Relaxed point defects in Al8O4N4C (P63mc)

Each is one defect in a periodic cell, named by the atoms that it adds and removes. Nearby atoms may have rearranged, and its site needn't be the most stable one. Unless it was free, the lattice is the bulk crystal's, which may come from another functional.

One interstitial He atom (Al48C6HeN24O24), relaxed in r2SCAN with the lattice free:
103
Lattice="-4.6773 -2.7005 0 4.6773 -2.7005 0 0 -0.0001 41.29" pbc="T T T"
O -0.001 -3.607 0.943
O -1.56 -0.906 0.943
O 1.558 -0.906 0.943
Al -0.001 -3.607 2.765
Al -1.56 -0.906 2.765
Al 1.558 -0.906 2.765
N -3.119 -1.807 3.304
N -0.001 -1.807 3.304
N 3.117 -1.807 3.304
Al -3.119 -1.807 5.224
Al -0.001 -1.807 5.224
Al 3.117 -1.807 5.224
N -0.001 -3.607 5.776
N -1.56 -0.906 5.776
N 1.558 -0.906 5.776
Al -0.001 -3.607 7.694
Al -1.56 -0.906 7.694
Al 1.558 -0.906 7.694
N -3.119 -1.807 8.251
N -0.001 -1.807 8.251
N 3.117 -1.807 8.251
Al -3.119 -1.807 10.186
Al -0.001 -1.807 10.186
Al 3.117 -1.807 10.186
O -0.001 -3.607 10.353
O -1.56 -0.906 10.353
O 1.558 -0.906 10.353
O -3.119 -1.807 12.207
O -0.001 -1.807 12.207
O 3.117 -1.807 12.207
Al -0.001 -3.607 12.987
Al -1.56 -0.906 12.987
Al 1.558 -0.906 12.987
C -0.001 -3.607 14.815
C -1.56 -0.906 14.815
C 1.558 -0.906 14.815
Al -3.119 -1.807 15.371
Al -0.001 -1.807 15.371
Al 3.117 -1.807 15.371
N -3.119 -1.807 17.394
N -0.001 -1.807 17.394
N 3.117 -1.807 17.394
Al -0.001 -3.607 17.732
Al -1.56 -0.906 17.732
Al 1.558 -0.906 17.732
O -0.001 -3.607 19.707
O -1.56 -0.906 19.707
O 1.558 -0.906 19.707
Al -1.56 -2.707 20.535
Al 1.558 -2.707 20.535
Al -0.001 -0.006 20.535
O -3.119 -1.807 21.537
O -0.001 -1.807 21.537
O 3.117 -1.807 21.537
Al -3.119 -1.807 23.358
Al -0.001 -1.807 23.358
Al 3.117 -1.807 23.358
N -0.001 -3.607 23.899
N -1.56 -0.906 23.899
N 1.558 -0.906 23.899
Al -0.001 -3.607 25.818
Al -1.56 -0.906 25.818
Al 1.558 -0.906 25.818
N -3.119 -1.807 26.372
N -0.001 -1.807 26.372
N 3.117 -1.807 26.372
Al -3.119 -1.806 28.289
Al -0.001 -1.807 28.289
Al 3.117 -1.807 28.289
N -0.001 -3.607 28.847
N -1.56 -0.906 28.847
N 1.558 -0.907 28.847
Al -3.119 -3.595 30.78
Al -0.011 -3.613 30.78
Al -1.55 -0.912 30.78
O -1.554 -4.503 30.946
O -3.119 -1.814 30.946
O -0.007 -1.803 30.946
He 1.558 -2.707 32.032
O -3.119 -3.554 32.891
O -0.046 -3.633 32.891
O -1.515 -0.933 32.891
Al -1.54 -4.495 33.693
Al -3.119 -1.83 33.693
Al -0.021 -1.795 33.693
C -3.119 -1.805 35.519
C 0 -1.807 35.519
C 3.116 -1.807 35.519
Al -0.001 -3.607 36.074
Al -1.56 -0.906 36.074
Al 1.558 -0.907 36.074
N -0.001 -3.607 38.093
N -1.56 -0.907 38.093
N 1.558 -0.906 38.093
Al -3.119 -1.806 38.432
Al -0.001 -1.807 38.432
Al 3.117 -1.807 38.432
O -3.119 -1.806 40.403
O -0.001 -1.807 40.403
O 3.117 -1.807 40.403
Al -1.56 -2.707 41.233
Al 1.558 -2.707 41.233
Al -0.001 -0.006 41.233
